Relaxed point defects in NaCa3Zr4N8 (R-3m)

Each is one defect in a periodic cell, named by the atoms that it adds and removes. Nearby atoms may have rearranged, and its site needn't be the most stable one. Unless it was free, the lattice is the bulk crystal's, which may come from another functional.

One N vacancy (Ca12N31Na4Zr16), relaxed in r2SCAN:
63
Lattice="-6.6053 -3.8136 5.6073 0 7.6272 5.6073 -6.6053 3.8136 -5.6073" pbc="T T T"
N -8.265 2.855 -3.965
N -4.936 2.863 -4.023
N -6.561 5.757 -3.922
Zr -4.959 4.569 -2.951
Zr -8.251 4.768 -2.802
N -6.571 3.817 -1.597
Na -6.587 -0.011 0.021
Ca -3.314 -0.005 0.016
Ca -8.24 2.822 -0.022
Ca -1.659 2.841 -0.017
Ca -11.56 2.861 0.021
Ca -4.951 2.859 -0.007
Ca -6.725 5.668 0.076
Ca -4.968 8.71 0.076
N -8.274 -0.957 1.639
N -4.94 -0.962 1.638
N -9.927 1.918 1.62
N -6.61 1.923 1.639
N -3.294 1.907 1.607
N -8.25 4.75 1.584
N -1.616 4.747 1.592
N -4.977 4.753 1.604
N -9.908 7.637 1.642
N -6.607 7.628 1.573
N -3.302 7.655 1.604
N -11.569 4.711 1.685
Zr -9.739 3.917 2.657
Zr -0.162 3.907 2.695
Zr -6.59 -1.894 2.803
Zr -3.324 -1.895 2.801
Zr -4.957 0.934 2.803
Zr -8.27 0.961 2.8
Zr -6.557 3.796 2.83
Zr -3.353 3.797 2.828
Zr -11.557 6.668 2.806
Zr -8.246 6.729 2.841
Zr -4.955 6.674 2.813
Zr -1.662 6.726 2.828
Zr -6.648 9.497 2.841
Zr -3.263 9.501 2.83
N -9.956 0 3.971
N -6.608 0.002 4.026
N -3.293 -0.022 3.992
N -8.281 2.902 3.971
N -4.965 2.887 3.985
N -1.593 2.888 3.993
N -9.894 5.689 4.011
N -6.598 5.705 3.972
N -3.307 5.723 4.003
N -8.247 8.575 3.982
N -4.937 8.582 3.972
Ca -6.592 1.923 5.59
Na -3.32 1.926 5.585
Ca -8.254 4.765 5.6
Ca -4.956 4.779 5.623
Ca -1.658 4.771 5.604
Ca -9.867 7.632 5.585
Na -0.025 7.633 5.585
Na -9.816 1.854 5.677
N -6.601 3.806 7.214
N -6.601 1.842 9.601
N -8.285 4.763 9.593
N -4.93 4.769 9.599
